Relaxed structures: Pm-3m LiTl(100) on I4/mmm WSi2(001)

8 cells of LiTl(100) on 9 of WSi2(001), with [01-1] along [100]; the film is strained by −0.9% and −0.9% in the plane and +1.2% along its normal. The learned potential PET-MAD placed the film on the substrate, for up to three pairs of terminations. DFT then relaxed up to 6 Å on each side of the interface, with the rest of the substrate held and the rest of the film rigid, and the same atoms of each slab alone.

The interface (32 Li, 54 Si, 32 Tl and 27 W atoms), relaxed in r2SCAN+rVV10:
145
Lattice="9.6108 0 0 0 9.6108 0 0 0 38.4" pbc="T T F"
Si 1.607 1.6 7.147
Si 4.811 1.6 7.147
Si 8.015 1.6 7.147
Si 1.607 4.804 7.147
Si 4.811 4.804 7.147
Si 8.015 4.804 7.147
Si 1.607 8.007 7.147
Si 4.811 8.007 7.147
Si 8.015 8.007 7.147
W 0.003 -0.001 8.424
W 3.206 -0.001 8.424
W 6.41 -0.001 8.424
W 0.003 3.203 8.424
W 3.206 3.203 8.424
W 6.41 3.203 8.424
W 0.003 6.407 8.424
W 3.206 6.407 8.424
W 6.41 6.407 8.424
Si 1.605 1.6 9.674
Si 4.809 1.6 9.674
Si 8.012 1.6 9.674
Si 1.605 4.804 9.674
Si 4.809 4.804 9.674
Si 8.012 4.804 9.674
Si 1.605 8.007 9.674
Si 4.809 8.007 9.674
Si 8.012 8.007 9.674
Si 0.001 -0.001 10.979
Si 3.205 -0.001 10.979
Si 6.409 -0.001 10.979
Si 0.001 3.203 10.979
Si 3.205 3.203 10.979
Si 6.409 3.203 10.979
Si 0.001 6.406 10.979
Si 3.205 6.406 10.979
Si 6.409 6.406 10.979
W 1.602 1.602 12.269
W 4.805 1.602 12.269
W 8.009 1.602 12.269
W 1.602 4.805 12.269
W 4.805 4.805 12.269
W 8.009 4.805 12.269
W 1.602 8.009 12.269
W 4.805 8.009 12.269
W 8.009 8.009 12.269
Si 3.204 0.011 13.558
Si 6.411 0.004 13.587
Si 9.607 0.004 13.587
Si 3.203 3.192 13.558
Si 6.411 3.2 13.587
Si 9.607 3.2 13.587
Si 3.203 6.407 13.564
Si 6.419 6.407 13.558
Si 9.599 6.407 13.558
Si 1.57 1.602 14.898
Si 4.837 1.603 14.898
Si 8.009 1.601 14.917
Si 1.6 4.805 14.865
Si 4.806 4.804 14.864
Si 8.009 4.774 14.898
Si 1.601 8.01 14.864
Si 4.806 8.009 14.864
Si 8.008 8.041 14.898
W 3.203 3.247 16.114
W 0.043 6.408 16.114
W 3.204 6.407 16.126
W 6.364 6.407 16.114
W 3.204 9.569 16.114
W 0.002 3.206 16.182
W 6.405 3.206 16.181
W 0.003 9.608 16.181
W 6.404 9.608 16.181
Si 1.82 1.603 17.437
Si 4.587 1.603 17.439
Si 1.599 4.805 17.428
Si 4.805 4.804 17.426
Si 8.011 5.026 17.438
Si 8.007 7.791 17.438
Si 1.604 8.008 17.425
Si 4.805 8.01 17.429
Si 8.007 1.599 17.466
Li 3.204 3.358 19.015
Li 0.155 6.417 19.015
Li 6.25 6.401 19.013
Li 3.194 9.455 19.014
Li 0.442 1.596 19.44
Li 8 3.644 19.438
Li 8 9.156 19.45
Li 5.948 1.594 19.454
Tl 3.198 6.405 19.793
Tl 0.904 4.11 20.856
Tl 5.493 4.11 20.866
Tl 0.901 8.702 20.872
Tl 5.488 8.691 20.858
Tl 3.199 1.597 21.119
Tl 8.005 6.397 21.117
Tl 8.007 1.599 21.293
Li 0.829 1.599 22.809
Li 5.571 1.592 22.807
Li 8.006 4.03 22.81
Li 3.196 4.089 22.752
Li 0.886 6.401 22.751
Li 5.512 6.403 22.753
Li 3.199 8.713 22.752
Li 7.999 8.772 22.805
Tl 3.199 1.596 24.548
Tl 8.004 1.596 24.548
Tl 0.796 3.999 24.548
Tl 5.602 3.999 24.548
Tl 3.199 6.402 24.548
Tl 8.004 6.402 24.548
Tl 0.796 8.804 24.548
Tl 5.602 8.804 24.548
Li 0.796 1.596 26.284
Li 5.602 1.596 26.284
Li 3.199 3.999 26.284
Li 8.004 3.999 26.284
Li 0.796 6.402 26.284
Li 5.602 6.402 26.284
Li 3.199 8.804 26.284
Li 8.004 8.804 26.284
Tl 3.193 1.591 28.009
Tl 7.998 1.591 28.009
Tl 0.79 3.994 28.009
Tl 5.596 3.994 28.009
Tl 3.193 6.397 28.009
Tl 7.998 6.397 28.009
Tl 0.79 8.799 28.009
Tl 5.596 8.799 28.009
Li 0.792 1.593 29.595
Li 5.597 1.593 29.595
Li 3.195 3.995 29.595
Li 8 3.995 29.595
Li 0.792 6.398 29.595
Li 5.597 6.398 29.595
Li 3.195 8.801 29.595
Li 8 8.801 29.595
Tl 3.189 1.587 31.482
Tl 7.995 1.587 31.482
Tl 0.787 3.99 31.482
Tl 5.592 3.99 31.482
Tl 3.189 6.392 31.482
Tl 7.995 6.392 31.482
Tl 0.787 8.795 31.482
Tl 5.592 8.795 31.482

The strained slab of Pm-3m LiTl(100) alone (32 Li and 32 Tl atoms), relaxed in r2SCAN+rVV10:
64
Lattice="9.6108 0 0 0 9.6108 0 0 0 25.6" pbc="T T F"
Li 0.795 1.592 6.707
Li 5.6 1.592 6.704
Li 3.197 3.993 6.707
Li 8.003 3.993 6.707
Li 0.795 6.395 6.706
Li 5.6 6.396 6.707
Li 3.198 8.799 6.706
Li 8.003 8.798 6.705
Tl 3.198 1.59 8.274
Tl 8.003 1.59 8.274
Tl 0.795 3.994 8.276
Tl 5.601 3.993 8.275
Tl 3.198 6.396 8.274
Tl 8.003 6.396 8.274
Tl 0.795 8.799 8.273
Tl 5.601 8.8 8.274
Li 0.796 1.59 10.065
Li 5.601 1.59 10.066
Li 3.2 3.993 10.065
Li 8.005 3.993 10.065
Li 0.797 6.397 10.065
Li 5.601 6.396 10.065
Li 3.199 8.799 10.064
Li 8.005 8.798 10.065
Tl 3.2 1.59 11.786
Tl 8.006 1.59 11.786
Tl 0.798 3.993 11.786
Tl 5.603 3.993 11.786
Tl 3.2 6.395 11.786
Tl 8.006 6.395 11.786
Tl 0.798 8.798 11.786
Tl 5.603 8.798 11.786
Li 0.798 1.59 13.522
Li 5.603 1.59 13.522
Li 3.2 3.993 13.522
Li 8.006 3.993 13.522
Li 0.798 6.395 13.522
Li 5.603 6.395 13.522
Li 3.2 8.798 13.522
Li 8.006 8.798 13.522
Tl 3.194 1.585 15.246
Tl 8 1.585 15.246
Tl 0.791 3.988 15.246
Tl 5.597 3.988 15.246
Tl 3.194 6.39 15.246
Tl 8 6.39 15.246
Tl 0.791 8.793 15.246
Tl 5.597 8.793 15.246
Li 0.793 1.587 16.832
Li 5.599 1.587 16.832
Li 3.196 3.989 16.832
Li 8.002 3.989 16.832
Li 0.793 6.392 16.832
Li 5.599 6.392 16.832
Li 3.196 8.795 16.832
Li 8.002 8.795 16.832
Tl 3.191 1.581 18.719
Tl 7.996 1.581 18.719
Tl 0.788 3.983 18.719
Tl 5.594 3.983 18.719
Tl 3.191 6.386 18.719
Tl 7.996 6.386 18.719
Tl 0.788 8.789 18.719
Tl 5.594 8.789 18.719

The interface (32 Li, 54 Si, 32 Tl and 27 W atoms), relaxed in r2SCAN+rVV10:
145
Lattice="9.6108 0 0 0 9.6108 0 0 0 38.4" pbc="T T F"
Si 1.607 1.6 6.944
Si 4.811 1.6 6.944
Si 8.015 1.6 6.944
Si 1.607 4.804 6.944
Si 4.811 4.804 6.944
Si 8.015 4.804 6.944
Si 1.607 8.007 6.944
Si 4.811 8.007 6.944
Si 8.015 8.007 6.944
W 0.003 -0.001 8.221
W 3.206 -0.001 8.221
W 6.41 -0.001 8.221
W 0.003 3.203 8.221
W 3.206 3.203 8.221
W 6.41 3.203 8.221
W 0.003 6.407 8.221
W 3.206 6.407 8.221
W 6.41 6.407 8.221
Si 1.605 1.6 9.472
Si 4.809 1.6 9.472
Si 8.012 1.6 9.472
Si 1.605 4.804 9.472
Si 4.809 4.804 9.472
Si 8.012 4.804 9.472
Si 1.605 8.007 9.472
Si 4.809 8.007 9.472
Si 8.012 8.007 9.472
Si 0.001 -0.001 10.777
Si 3.205 -0.001 10.777
Si 6.409 -0.001 10.777
Si 0.001 3.203 10.777
Si 3.205 3.203 10.777
Si 6.409 3.203 10.777
Si 0.001 6.406 10.777
Si 3.205 6.406 10.777
Si 6.409 6.406 10.777
W 1.602 1.602 12.067
W 4.805 1.602 12.067
W 8.009 1.602 12.067
W 1.602 4.805 12.067
W 4.805 4.805 12.067
W 8.009 4.805 12.067
W 1.602 8.009 12.067
W 4.805 8.009 12.067
W 8.009 8.009 12.067
Si 0.001 0 13.361
Si 6.409 0 13.363
Si -0.001 3.205 13.366
Si 3.204 3.203 13.359
Si 6.407 3.204 13.363
Si 0 6.408 13.364
Si 3.204 6.406 13.362
Si 6.408 6.407 13.362
Si 3.206 9.609 13.365
Si 1.604 1.602 14.666
Si 4.808 1.597 14.668
Si 8.011 1.607 14.667
Si 1.597 4.805 14.668
Si 4.808 4.805 14.659
Si 8.011 4.806 14.682
Si 1.608 8.008 14.667
Si 4.809 8.008 14.678
Si 8.011 8.007 14.662
W 0.007 0.005 15.909
W 3.201 3.202 15.909
W 6.391 3.203 15.942
W 3.206 6.389 15.934
W 6.405 6.404 15.938
W 6.429 9.61 15.946
W 9.605 3.21 15.998
W 0.002 6.424 15.959
W 3.22 9.602 16.006
Si 1.611 1.605 17.183
Si 4.825 1.603 17.204
Si 7.996 1.606 17.201
Si 1.604 4.817 17.206
Si 4.793 4.793 17.196
Si 7.99 4.822 17.232
Si 1.615 7.993 17.195
Si 4.832 7.985 17.226
Si 8.013 8.014 17.198
Tl 2.871 0.185 19.303
Tl 0.268 2.795 19.318
Tl 7.502 0.153 19.491
Tl 0.244 7.339 19.464
Tl 5.26 2.801 19.59
Tl 2.953 5.123 19.557
Tl 7.501 5.107 19.83
Tl 5.242 7.405 19.801
Li 0.411 0.264 21.323
Li 2.772 2.635 21.339
Li 5.187 0.288 21.392
Li 7.633 2.616 21.386
Li 0.431 5.044 21.375
Li 2.751 7.489 21.377
Li 5.18 5.05 21.502
Li 7.632 7.494 21.46
Tl 2.792 0.263 23.2
Tl 7.622 0.265 23.183
Tl 0.41 2.645 23.195
Tl 5.194 2.639 23.186
Tl 7.645 5.037 23.21
Tl 2.783 5.053 23.179
Tl 0.41 7.474 23.186
Tl 5.179 7.498 23.207
Li 0.402 0.255 25.043
Li 5.207 0.255 25.043
Li 2.805 2.658 25.043
Li 7.61 2.658 25.043
Li 0.402 5.06 25.043
Li 5.207 5.06 25.043
Li 2.805 7.463 25.043
Li 7.61 7.463 25.043
Tl 2.805 0.255 26.779
Tl 7.61 0.255 26.779
Tl 0.402 2.658 26.779
Tl 5.207 2.658 26.779
Tl 2.805 5.06 26.779
Tl 7.61 5.06 26.779
Tl 0.402 7.463 26.779
Tl 5.207 7.463 26.779
Li 0.4 0.258 28.463
Li 5.206 0.258 28.463
Li 2.803 2.661 28.463
Li 7.609 2.661 28.463
Li 0.4 5.063 28.463
Li 5.206 5.063 28.463
Li 2.803 7.466 28.463
Li 7.609 7.466 28.463
Tl 2.796 0.257 30.187
Tl 7.602 0.257 30.187
Tl 0.394 2.659 30.187
Tl 5.199 2.659 30.187
Tl 2.796 5.062 30.187
Tl 7.602 5.062 30.187
Tl 0.394 7.465 30.187
Tl 5.199 7.465 30.187
Li 0.391 0.256 31.684
Li 5.197 0.256 31.684
Li 2.794 2.659 31.684
Li 7.599 2.659 31.684
Li 0.391 5.062 31.684
Li 5.197 5.062 31.684
Li 2.794 7.464 31.684
Li 7.599 7.464 31.684

The strained slab of Pm-3m LiTl(100) alone (32 Li and 32 Tl atoms), relaxed in r2SCAN+rVV10:
64
Lattice="9.6108 0 0 0 9.6108 0 0 0 25.6" pbc="T T F"
Tl 2.821 0.24 6.774
Tl 7.635 0.24 6.772
Tl 0.423 2.643 6.774
Tl 5.226 2.644 6.768
Tl 7.633 5.05 6.771
Tl 2.823 5.05 6.773
Tl 0.424 7.453 6.775
Tl 5.227 7.452 6.768
Li 0.423 0.244 8.645
Li 5.229 0.244 8.637
Li 2.826 2.646 8.639
Li 7.631 2.646 8.639
Li 0.423 5.049 8.639
Li 5.229 5.05 8.64
Li 2.827 7.452 8.643
Li 7.632 7.452 8.64
Tl 2.828 0.245 10.294
Tl 7.632 0.244 10.294
Tl 0.424 2.648 10.294
Tl 5.229 2.647 10.291
Tl 2.826 5.05 10.294
Tl 7.633 5.05 10.293
Tl 0.424 7.452 10.294
Tl 5.23 7.454 10.292
Li 0.426 0.246 12.092
Li 5.232 0.246 12.092
Li 2.829 2.649 12.092
Li 7.635 2.649 12.092
Li 0.426 5.051 12.092
Li 5.232 5.051 12.092
Li 2.829 7.454 12.092
Li 7.635 7.454 12.092
Tl 2.829 0.246 13.828
Tl 7.635 0.246 13.828
Tl 0.426 2.649 13.828
Tl 5.232 2.649 13.828
Tl 2.829 5.051 13.828
Tl 7.635 5.051 13.828
Tl 0.426 7.454 13.828
Tl 5.232 7.454 13.828
Li 0.425 0.249 15.513
Li 5.23 0.249 15.513
Li 2.827 2.652 15.513
Li 7.633 2.652 15.513
Li 0.425 5.054 15.513
Li 5.23 5.054 15.513
Li 2.827 7.457 15.513
Li 7.633 7.457 15.513
Tl 2.821 0.248 17.236
Tl 7.626 0.248 17.236
Tl 0.418 2.65 17.236
Tl 5.223 2.65 17.236
Tl 2.821 5.053 17.236
Tl 7.626 5.053 17.236
Tl 0.418 7.456 17.236
Tl 5.223 7.456 17.236
Li 0.415 0.247 18.733
Li 5.221 0.247 18.733
Li 2.818 2.65 18.733
Li 7.624 2.65 18.733
Li 0.415 5.053 18.733
Li 5.221 5.053 18.733
Li 2.818 7.455 18.733
Li 7.624 7.455 18.733
